Relaxed structures: InP/AlAs on In0.96Ga0.04P(001)

Each layer is strained to the substrate's lattice, and an alloy is one quasirandom cell.

Bulk InP, strained in its (001) plane (InP), relaxed in r2SCAN+rVV10:
{"group": "I-4m2", "cell": {"a": 4.149, "c": 5.902}, "sites": [["In", "2a", 0, 0, 0], ["P", "2d", 0, 0.5, 0.75]]}

A superlattice of the two layers (6 Al, 6 As, 6 In and 6 P atoms), relaxed in r2SCAN:
24
Lattice="4.1486 0 0 0 4.1486 0 0 0 34.0929" pbc="T T T"
In 0 0 0.729
P 2.074 0 2.207
In 2.074 2.074 3.686
P 0 2.074 5.163
In 0 0 6.641
P 2.074 0 8.118
In 2.074 2.074 9.596
P 0 2.074 11.074
In 0 0 12.551
P 2.074 0 14.03
In 2.074 2.074 15.508
P 0 2.074 17.004
Al 0 0 18.246
As 2.074 0 19.606
Al 2.074 2.074 20.969
As 0 2.074 22.335
Al 0 0 23.7
As 2.074 0 25.064
Al 2.074 2.074 26.429
As 0 2.074 27.793
Al 0 0 29.157
As 2.074 0 30.521
Al 2.074 2.074 31.887
As 0 2.074 33.228
